Relaxed crystal structures

U3CS2 (P-3m1), relaxed in r2SCAN:
{"group": "P-3m1", "cell": {"a": 3.681, "c": 10.033}, "sites": [["C", "1a", 0, 0, 0], ["U", "2d", "1/3", "2/3", 0.1434], ["S", "2d", "1/3", "2/3", 0.6789], ["U", "1b", 0, 0, 0.5]]}

U5C3S2 (R-3m), relaxed in r2SCAN:
{"group": "R-3m", "cell": {"a": 3.59, "c": 48.378}, "sites": [["U", "3a", 0, 0, 0], ["U", "6c", 0, 0, 0.393], ["U", "6c", 0, 0, 0.1969], ["C", "6c", 0, 0, 0.3048], ["C", "3b", 0, 0, 0.5], ["S", "6c", 0, 0, 0.0981]]}

U5C2OS2 (R3m), relaxed in r2SCAN:
{"group": "R3m", "cell": {"a": 3.629, "c": 47.059}, "sites": [["U", "3a", 0, 0, 0], ["U", "3a", 0, 0, 0.3899], ["U", "3a", 0, 0, 0.801], ["U", "3a", 0, 0, 0.1958], ["U", "3a", 0, 0, 0.6077], ["O", "3a", 0, 0, 0.6945], ["C", "3a", 0, 0, 0.4985], ["C", "3a", 0, 0, 0.3048], ["S", "3a", 0, 0, 0.0952], ["S", "3a", 0, 0, 0.9011]]}

U3CS (Cmcm), relaxed in r2SCAN:
{"group": "Cmcm", "cell": {"a": 3.471, "b": 10.598, "c": 9.973}, "sites": [["C", "4a", 0, 0, 0], ["S", "4c", 0, 0.2524, 0.25], ["U", "4c", 0, 0.9688, 0.25], ["U", "8f", 0, 0.6605, 0.0257]]}

U5C2S2 (R-3m), relaxed in r2SCAN:
{"group": "R-3m", "cell": {"a": 3.635, "c": 43.543}, "sites": [["U", "3a", 0, 0, 0], ["U", "6c", 0, 0, 0.4167], ["U", "6c", 0, 0, 0.1837], ["S", "6c", 0, 0, 0.2918], ["C", "6c", 0, 0, 0.1154]]}

U3CS (P3m1), relaxed in r2SCAN:
{"group": "P3m1", "cell": {"a": 3.628, "c": 8.108}, "sites": [["U", "1a", 0, 0, 0], ["C", "1c", "2/3", "1/3", 0.1796], ["U", "1b", "1/3", "2/3", 0.3548], ["S", "1a", 0, 0, 0.5804], ["U", "1c", "2/3", "1/3", 0.8221]]}

U5CS3 (P63/mcm), relaxed in r2SCAN:
{"group": "P6_3/mcm", "cell": {"a": 8.276, "c": 5.881}, "sites": [["U", "4d", "1/3", "2/3", 0], ["U", "6g", 0.2374, 0, 0.25], ["S", "6g", 0.6135, 0, 0.25], ["C", "2b", 0, 0, 0]]}

U5CS3 (P63/mcm), no spin, relaxed in r2SCAN:
{"group": "P6_3/mcm", "cell": {"a": 7.99, "c": 5.659}, "sites": [["U", "4d", "1/3", "2/3", 0], ["U", "6g", 0.249, 0, 0.25], ["S", "6g", 0.6142, 0, 0.25], ["C", "2b", 0, 0, 0]]}

U3CS (Cm), relaxed in r2SCAN:
{"group": "Cm", "cell": {"a": 6.04, "b": 3.565, "c": 8.601, "beta": 97.3}, "sites": [["U", "2a", 0, 0, 0], ["S", "2a", 0.3859, 0, 0.2215], ["U", "2a", 0.7632, 0, 0.4471], ["C", "2a", 0.1225, 0, 0.6136], ["U", "2a", 0.4875, 0, 0.7913]]}

U3CS (C2), relaxed in r2SCAN:
{"group": "C2", "cell": {"a": 6.207, "b": 3.503, "c": 17.038, "beta": 93.56}, "sites": [["U", "2a", 0, 0, 0], ["S", "4c", 0.6882, 0.0003, 0.1091], ["U", "4c", 0.3774, -0.0001, 0.2188], ["C", "4c", 0.0586, -0.0021, 0.3035], ["U", "4c", 0.7367, -0.0023, 0.3913], ["U", "2b", 0, 0.2696, 0.5]]}

U11C4S4 (C2/m), relaxed in r2SCAN:
{"group": "C2/m", "cell": {"a": 6.069, "b": 3.563, "c": 32.265, "beta": 92.3}, "sites": [["U", "2a", 0, 0, 0], ["S", "4i", 0.3477, 0, 0.0576], ["U", "4i", 0.6961, 0, 0.1157], ["C", "4i", 0.0372, 0, 0.1604], ["U", "4i", 0.379, 0, 0.2072], ["U", "4i", 0.8641, 0, 0.2624], ["S", "4i", 0.2221, 0, 0.321], ["U", "4i", 0.5705, 0, 0.3805], ["C", "4i", 0.9093, 0, 0.425], ["U", "4i", 0.2564, 0, 0.4712]]}

U10C2S3 (P-3m1), relaxed in r2SCAN:
{"group": "P-3m1", "cell": {"a": 3.569, "c": 24.478}, "sites": [["S", "1a", 0, 0, 0], ["U", "2d", "1/3", "2/3", 0.0762], ["U", "2d", "1/3", "2/3", 0.8632], ["C", "2c", 0, 0, 0.1971], ["U", "2d", "1/3", "2/3", 0.2568], ["U", "2d", "1/3", "2/3", 0.6823], ["S", "2c", 0, 0, 0.3936], ["U", "2d", "1/3", "2/3", 0.4715]]}
